Relaxed crystal structures

Li2TeI6 (R-3), relaxed in r2SCAN+D4:
{"group": "R-3", "cell": {"a": 7.318, "c": 20.707}, "sites": [["Li", "6c", 0, 0, 0.3328], ["Te", "3a", 0, 0, 0], ["I", "18f", 0.001, 0.3372, 0.749]]}

Ho2SiI2 (R-3m), relaxed in r2SCAN+D4:
{"group": "R-3m", "cell": {"a": 4.18, "c": 31.854}, "sites": [["Ho", "6c", 0, 0, 0.3815], ["Si", "3a", 0, 0, 0], ["I", "6c", 0, 0, 0.2226]]}

GaTe (R-3m), relaxed in r2SCAN+D4:
{"group": "R-3m", "cell": {"a": 4.088, "c": 25.4}, "sites": [["Ga", "6c", 0, 0, 0.0476], ["Te", "6c", 0, 0, 0.2368]]}
